Relaxed structures from a DFT study of the reaction O-H* + O-HfCl3* → (O)2HfCl2* + HCl (later ligand exchange; following O-H* + HfCl4 → O-HfCl3* + HCl; the grafted Hf is bonded to two O and one OH of the surface) on hydroxylated monoclinic ZrO2(001), with 7.5 bridging OH per nm²

They can include metastable forms and reference structures, such as a clean host or a free molecule. Learned potentials proposed many of the starting structures, and made any amorphous part.

A slab (Cl3H15HfO72Zr32), relaxed in r2SCAN+rVV10 with the first 36 atoms held:
123
Lattice="10.2553 0 0 0 10.4642 0 0 0 27.5" pbc="T T F"
H 3.344 1.965 6.001
H 8.471 1.965 6.001
H 3.344 7.197 6
H 8.47 7.197 6.002
O 3.894 1.322 6.456
O 9.021 1.323 6.457
O 3.894 6.554 6.456
O 9.021 6.554 6.456
H 0.603 0.282 6.557
H 5.73 0.278 6.562
H 0.602 5.511 6.561
H 5.73 5.51 6.561
O 4.349 3.903 6.783
O 9.478 3.904 6.783
O 4.349 9.136 6.783
O 9.477 9.136 6.783
O 1.222 0.825 7.076
O 6.349 0.824 7.078
O 1.222 6.057 7.077
O 6.349 6.056 7.077
Zr 3.026 5.014 7.702
Zr 8.153 5.014 7.702
Zr 3.026 10.246 7.702
Zr 8.154 10.246 7.702
Zr 5.121 2.435 7.93
Zr 10.249 2.435 7.93
Zr 5.122 7.667 7.93
Zr 10.249 7.667 7.93
O 1.74 3.493 8.247
O 6.868 3.492 8.246
O 1.74 8.725 8.247
O 6.868 8.724 8.246
O 3.649 1.244 9.036
O 8.777 1.244 9.037
O 3.649 6.476 9.036
O 8.777 6.476 9.036
O 4.069 3.924 9.346
O 9.196 3.924 9.341
O 4.068 9.157 9.337
O 9.197 9.155 9.335
O 0.865 1.635 9.84
O 5.989 1.641 9.842
O 0.864 6.866 9.837
O 5.987 6.871 9.849
Zr 2.496 2.798 10.244
Zr 7.62 2.804 10.243
Zr 2.495 8.032 10.236
Zr 7.625 8.033 10.239
Zr 4.759 0.226 10.671
Zr 9.885 0.223 10.672
Zr 4.764 5.454 10.685
Zr 9.888 5.455 10.672
O 1.315 4.28 10.998
O 6.442 4.283 11.004
O 1.304 9.504 10.999
O 6.438 9.515 10.99
O 3.19 1.338 11.624
O 8.314 1.339 11.628
O 3.188 6.573 11.634
O 8.321 6.568 11.625
O 3.659 3.882 11.947
O 8.789 3.882 11.931
O 3.655 9.119 11.914
O 8.785 9.111 11.915
O 0.402 0.933 12.553
O 5.534 0.933 12.558
O 0.417 6.167 12.551
O 5.528 6.157 12.58
Zr 2.086 4.986 12.883
Zr 7.233 4.997 12.901
Zr 2.092 10.237 12.873
Zr 7.219 10.223 12.874
Zr 4.363 2.416 13.327
Zr 9.464 2.417 13.307
Zr 9.468 7.643 13.304
Zr 4.337 7.666 13.295
O 0.892 3.534 13.677
O 6.017 3.559 13.702
O 0.868 8.802 13.712
O 5.994 8.786 13.675
O 2.777 1.289 14.214
O 7.895 1.298 14.223
O 2.76 6.524 14.241
O 7.918 6.535 14.216
O 8.367 3.993 14.534
O 3.2 9.212 14.493
O 8.334 9.216 14.489
O 3.224 3.97 14.556
O 10.212 1.712 15.29
O 5.097 1.751 15.319
O 5.037 7.005 15.304
O 10.22 6.98 15.284
Zr 1.647 2.781 15.615
Zr 6.881 2.769 15.63
Zr 1.695 8.02 15.576
Zr 6.842 8.002 15.603
Zr 3.876 5.443 15.811
Zr 3.811 0.226 15.856
Zr 8.926 0.19 15.867
Zr 8.967 5.449 15.943
O 0.568 4.405 16.402
O 5.633 4.423 16.403
O 0.514 9.644 16.414
O 5.631 9.655 16.421
O 7.42 6.457 16.703
O 7.581 1.271 16.784
O 2.529 1.377 16.784
H 6.269 5.066 16.804
O 2.422 6.435 16.836
H 6.254 10.232 16.902
O 2.945 9.065 17.027
O 8.101 9.054 17.043
H 1.109 10.145 16.998
O 8.106 3.852 17.084
O 2.99 3.93 17.208
H 8.609 8.462 17.61
H 3.483 3.244 17.674
H 8.579 3.325 17.738
H 3.356 8.55 17.727
Hf 1.47 5.092 18.156
Cl 9.838 6.586 18.461
Cl 0.56 3.124 19.215
Cl 2.964 5.764 19.89

A slab (Cl2H14HfO72Zr32), relaxed in r2SCAN+rVV10 with the first 36 atoms held:
121
Lattice="10.2553 0 0 0 10.4642 0 0 0 27.5" pbc="T T F"
H 3.344 1.965 6.001
H 8.471 1.965 6.001
H 3.344 7.197 6
H 8.47 7.197 6.002
O 3.894 1.322 6.456
O 9.021 1.323 6.457
O 3.894 6.554 6.456
O 9.021 6.554 6.456
H 0.603 0.282 6.557
H 5.73 0.278 6.562
H 0.602 5.511 6.561
H 5.73 5.51 6.561
O 4.349 3.903 6.783
O 9.478 3.904 6.783
O 4.349 9.136 6.783
O 9.477 9.136 6.783
O 1.222 0.825 7.076
O 6.349 0.824 7.078
O 1.222 6.057 7.077
O 6.349 6.056 7.077
Zr 3.026 5.014 7.702
Zr 8.153 5.014 7.702
Zr 3.026 10.246 7.702
Zr 8.154 10.246 7.702
Zr 5.121 2.435 7.93
Zr 10.249 2.435 7.93
Zr 5.122 7.667 7.93
Zr 10.249 7.667 7.93
O 1.74 3.493 8.247
O 6.868 3.492 8.246
O 1.74 8.725 8.247
O 6.868 8.724 8.246
O 3.649 1.244 9.036
O 8.777 1.244 9.037
O 3.649 6.476 9.036
O 8.777 6.476 9.036
O 4.071 3.927 9.337
O 9.195 3.923 9.344
O 4.067 9.154 9.337
O 9.199 9.156 9.335
O 0.868 1.629 9.832
O 5.985 1.647 9.848
O 0.866 6.86 9.835
O 5.984 6.878 9.855
Zr 2.497 2.799 10.234
Zr 7.621 2.805 10.248
Zr 2.493 8.03 10.238
Zr 7.628 8.032 10.239
Zr 4.762 0.218 10.669
Zr 9.884 0.228 10.671
Zr 4.766 5.451 10.684
Zr 9.882 5.457 10.676
O 1.299 4.269 11.004
O 6.453 4.298 10.995
O 1.298 9.499 11.005
O 6.448 9.519 10.981
O 3.19 1.333 11.617
O 8.314 1.337 11.628
O 3.187 6.571 11.64
O 8.313 6.568 11.634
O 3.655 3.876 11.907
O 8.79 3.886 11.946
O 3.652 9.114 11.916
O 8.792 9.106 11.917
O 0.414 0.955 12.542
O 0.42 6.188 12.541
O 5.528 0.908 12.558
O 5.514 6.136 12.6
Zr 2.086 4.994 12.865
Zr 7.235 4.995 12.908
Zr 2.09 10.24 12.866
Zr 7.226 10.225 12.867
Zr 4.361 2.414 13.292
Zr 9.478 2.424 13.332
Zr 9.465 7.642 13.314
Zr 4.331 7.658 13.313
O 6.043 3.518 13.654
O 0.869 3.59 13.721
O 0.854 8.816 13.73
O 5.998 8.774 13.66
O 2.772 1.303 14.201
O 7.893 1.305 14.217
O 7.917 6.541 14.236
O 2.73 6.519 14.267
O 3.247 3.966 14.463
O 3.193 9.226 14.49
O 8.328 9.224 14.485
O 8.359 3.997 14.568
O 10.213 1.709 15.282
O 5.066 1.775 15.308
O 10.244 6.945 15.309
O 5.006 7.044 15.32
Zr 1.702 2.787 15.611
Zr 6.858 2.754 15.61
Zr 6.808 8.024 15.597
Zr 1.69 8.064 15.582
Zr 3.863 5.384 15.789
Zr 3.792 0.246 15.852
Zr 8.92 0.201 15.862
Zr 8.919 5.464 15.971
O 5.648 4.473 16.303
O 0.514 9.659 16.426
O 5.619 9.676 16.412
O 0.421 4.27 16.533
H 6.287 5.177 16.612
O 7.357 6.454 16.714
O 7.514 1.227 16.762
O 2.412 1.301 16.758
H 6.255 10.298 16.827
O 2.495 6.541 16.926
H 1.129 10.261 16.892
O 2.911 3.986 17.024
O 8.111 9.035 17.026
O 2.957 9.101 17.04
O 8.048 3.826 17.066
H 3.532 8.501 17.521
H 8.621 8.44 17.587
Hf 1.551 5.097 17.927
H 7.859 3.788 18.006
Cl 9.807 6.517 18.435
Cl 1.924 4.416 20.161

A slab (Cl2H14HfO72Zr32), relaxed in r2SCAN+rVV10 with the first 36 atoms held:
121
Lattice="10.2553 0 0 0 10.4642 0 0 0 27.5" pbc="T T F"
H 3.344 1.965 6.001
H 8.471 1.965 6.001
H 3.344 7.197 6
H 8.47 7.197 6.002
O 3.894 1.322 6.456
O 9.021 1.323 6.457
O 3.894 6.554 6.456
O 9.021 6.554 6.456
H 0.603 0.282 6.557
H 5.73 0.278 6.562
H 0.602 5.511 6.561
H 5.73 5.51 6.561
O 4.349 3.903 6.783
O 9.478 3.904 6.783
O 4.349 9.136 6.783
O 9.477 9.136 6.783
O 1.222 0.825 7.076
O 6.349 0.824 7.078
O 1.222 6.057 7.077
O 6.349 6.056 7.077
Zr 3.026 5.014 7.702
Zr 8.153 5.014 7.702
Zr 3.026 10.246 7.702
Zr 8.154 10.246 7.702
Zr 5.121 2.435 7.93
Zr 10.249 2.435 7.93
Zr 5.122 7.667 7.93
Zr 10.249 7.667 7.93
O 1.74 3.493 8.247
O 6.868 3.492 8.246
O 1.74 8.725 8.247
O 6.868 8.724 8.246
O 3.649 1.244 9.036
O 8.777 1.244 9.037
O 3.649 6.476 9.036
O 8.777 6.476 9.036
O 4.071 3.927 9.337
O 9.195 3.923 9.343
O 4.066 9.154 9.337
O 9.199 9.156 9.335
O 0.869 1.626 9.83
O 5.985 1.647 9.848
O 0.867 6.857 9.832
O 5.985 6.878 9.855
Zr 2.498 2.798 10.234
Zr 7.62 2.805 10.248
Zr 2.492 8.03 10.239
Zr 7.629 8.033 10.24
Zr 4.761 0.218 10.669
Zr 9.883 0.228 10.672
Zr 4.766 5.452 10.683
Zr 9.882 5.457 10.675
O 1.296 4.262 11.007
O 6.453 4.298 10.994
O 1.297 9.499 11.008
O 6.447 9.518 10.981
O 3.19 1.332 11.619
O 8.315 1.337 11.628
O 3.187 6.572 11.638
O 8.313 6.566 11.635
O 3.655 3.875 11.906
O 8.791 3.887 11.944
O 3.649 9.115 11.917
O 8.792 9.104 11.916
O 0.416 0.962 12.542
O 0.425 6.191 12.534
O 5.529 0.909 12.556
O 5.513 6.139 12.6
Zr 2.086 4.994 12.864
Zr 7.234 4.996 12.908
Zr 2.087 10.24 12.869
Zr 7.228 10.225 12.866
Zr 4.363 2.414 13.292
Zr 9.478 2.429 13.333
Zr 9.464 7.635 13.315
Zr 4.332 7.662 13.312
O 6.042 3.516 13.65
O 0.863 3.606 13.738
O 0.848 8.818 13.735
O 5.993 8.783 13.663
O 2.774 1.305 14.205
O 7.895 1.301 14.217
O 7.913 6.54 14.238
O 2.733 6.519 14.263
O 3.25 3.966 14.462
O 3.189 9.227 14.492
O 8.328 9.217 14.482
O 8.353 4.001 14.562
O 10.224 1.71 15.277
O 5.075 1.769 15.313
O 10.254 6.918 15.299
O 5.003 7.055 15.319
Zr 1.707 2.79 15.616
Zr 6.859 2.768 15.613
Zr 6.81 8.026 15.595
Zr 1.688 8.059 15.583
Zr 8.933 0.201 15.849
Zr 3.864 5.392 15.783
Zr 3.792 0.247 15.855
Zr 8.907 5.462 15.99
O 5.657 4.482 16.278
O 0.514 9.656 16.424
O 5.62 9.678 16.425
O 0.377 4.231 16.597
H 6.272 5.147 16.687
O 7.367 6.473 16.719
O 2.419 1.307 16.761
O 7.61 1.295 16.782
O 2.499 6.542 16.919
H 1.126 10.238 16.916
H 6.247 10.25 16.908
O 2.897 3.999 17.012
O 2.952 9.103 17.042
O 8.098 9.06 17.027
O 7.975 3.877 17.133
H 3.518 8.504 17.534
H 8.509 3.249 17.626
H 8.6 8.468 17.6
Hf 1.54 5.105 17.935
Cl 9.857 6.599 18.418
Cl 1.9 4.395 20.156

A slab (Cl2H14HfO72Zr32), relaxed in r2SCAN+rVV10 with the first 36 atoms held:
121
Lattice="10.2553 0 0 0 10.4642 0 0 0 27.5" pbc="T T F"
H 3.344 1.965 6.001
H 8.471 1.965 6.001
H 3.344 7.197 6
H 8.47 7.197 6.002
O 3.894 1.322 6.456
O 9.021 1.323 6.457
O 3.894 6.554 6.456
O 9.021 6.554 6.456
H 0.603 0.282 6.557
H 5.73 0.278 6.562
H 0.602 5.511 6.561
H 5.73 5.51 6.561
O 4.349 3.903 6.783
O 9.478 3.904 6.783
O 4.349 9.136 6.783
O 9.477 9.136 6.783
O 1.222 0.825 7.076
O 6.349 0.824 7.078
O 1.222 6.057 7.077
O 6.349 6.056 7.077
Zr 3.026 5.014 7.702
Zr 8.153 5.014 7.702
Zr 3.026 10.246 7.702
Zr 8.154 10.246 7.702
Zr 5.121 2.435 7.93
Zr 10.249 2.435 7.93
Zr 5.122 7.667 7.93
Zr 10.249 7.667 7.93
O 1.74 3.493 8.247
O 6.868 3.492 8.246
O 1.74 8.725 8.247
O 6.868 8.724 8.246
O 3.649 1.244 9.036
O 8.777 1.244 9.037
O 3.649 6.476 9.036
O 8.777 6.476 9.036
O 4.064 3.923 9.349
O 9.198 3.925 9.34
O 4.07 9.158 9.326
O 9.197 9.154 9.337
O 0.87 1.625 9.833
O 5.986 1.649 9.844
O 0.869 6.855 9.827
O 5.982 6.878 9.858
Zr 2.493 2.798 10.249
Zr 7.621 2.806 10.24
Zr 2.496 8.031 10.227
Zr 7.628 8.031 10.244
Zr 4.761 0.223 10.666
Zr 9.88 0.225 10.673
Zr 4.763 5.448 10.686
Zr 9.888 5.461 10.673
O 1.303 4.27 11.013
O 6.451 4.293 10.989
O 1.285 9.486 11.012
O 6.452 9.529 10.973
O 3.186 1.332 11.633
O 8.309 1.338 11.628
O 3.185 6.572 11.635
O 8.322 6.564 11.632
O 8.79 3.882 11.93
O 3.653 9.113 11.871
O 8.792 9.105 11.927
O 3.65 3.876 11.955
O 0.412 0.966 12.536
O 0.437 6.204 12.538
O 5.522 0.911 12.563
O 5.519 6.135 12.583
Zr 2.085 4.992 12.887
Zr 7.233 5 12.891
Zr 2.093 10.243 12.853
Zr 7.222 10.219 12.867
Zr 4.363 2.396 13.348
Zr 9.458 2.421 13.31
Zr 9.488 7.643 13.337
Zr 4.328 7.67 13.27
O 6.014 8.751 13.629
O 6.021 3.543 13.663
O 0.852 3.593 13.718
O 0.835 8.868 13.773
O 2.729 1.287 14.242
O 7.888 1.3 14.219
O 7.916 6.539 14.224
O 2.761 6.524 14.258
O 3.241 9.217 14.398
O 8.354 3.998 14.537
O 8.321 9.213 14.498
O 3.216 3.971 14.563
O 10.219 1.693 15.282
O 5.073 1.788 15.314
O 10.244 6.913 15.32
O 5.032 7.025 15.285
Zr 1.664 2.738 15.593
Zr 6.843 2.764 15.603
Zr 6.82 8.023 15.581
Zr 1.743 8.116 15.596
Zr 3.896 5.456 15.787
Zr 3.747 0.158 15.902
Zr 8.901 0.188 15.872
Zr 8.91 5.466 15.941
O 5.646 4.464 16.339
O 5.633 9.695 16.335
O 0.38 9.603 16.505
O 0.468 4.26 16.605
H 6.279 5.113 16.74
O 7.395 6.468 16.707
O 7.591 1.304 16.794
O 2.55 1.482 16.83
O 2.479 6.468 16.91
O 2.829 9.16 16.88
H 6.232 10.266 16.851
O 8.028 3.877 17.108
O 8.018 9.068 17.059
H 1.03 10.033 17.084
O 3.028 4.015 17.241
H 3.41 3.215 17.626
H 8.517 3.23 17.621
H 8.578 8.475 17.573
Hf 1.446 5.193 18.004
Cl 9.822 6.609 18.532
Cl 1.828 4.233 20.13
